Relaxed crystal structures

Ni3CdN (Pm-3m), relaxed in r2SCAN:
{"group": "Pm-3m", "cell": {"a": 3.817}, "sites": [["Ni", "3c", 0, 0.5, 0.5], ["Cd", "1a", 0, 0, 0], ["N", "1b", 0.5, 0.5, 0.5]]}

La3MgN (Pm-3m), relaxed in r2SCAN:
{"group": "Pm-3m", "cell": {"a": 5.182}, "sites": [["La", "3c", 0, 0.5, 0.5], ["Mg", "1a", 0, 0, 0], ["N", "1b", 0.5, 0.5, 0.5]]}

La3MgN (Pm-3m), relaxed in PBEsol:
{"group": "Pm-3m", "cell": {"a": 5.1}, "sites": [["La", "3c", 0, 0.5, 0.5], ["Mg", "1a", 0, 0, 0], ["N", "1b", 0.5, 0.5, 0.5]]}

Lu3HgN (Pm-3m), relaxed in r2SCAN:
{"group": "Pm-3m", "cell": {"a": 4.638}, "sites": [["Lu", "3c", 0, 0.5, 0.5], ["Hg", "1a", 0, 0, 0], ["N", "1b", 0.5, 0.5, 0.5]]}

La3HgN (Pm-3m), relaxed in r2SCAN:
{"group": "Pm-3m", "cell": {"a": 5.104}, "sites": [["La", "3c", 0, 0.5, 0.5], ["Hg", "1a", 0, 0, 0], ["N", "1b", 0.5, 0.5, 0.5]]}

La3SnC (Pm-3m), relaxed in r2SCAN:
{"group": "Pm-3m", "cell": {"a": 5.223}, "sites": [["La", "3c", 0, 0.5, 0.5], ["Sn", "1a", 0, 0, 0], ["C", "1b", 0.5, 0.5, 0.5]]}
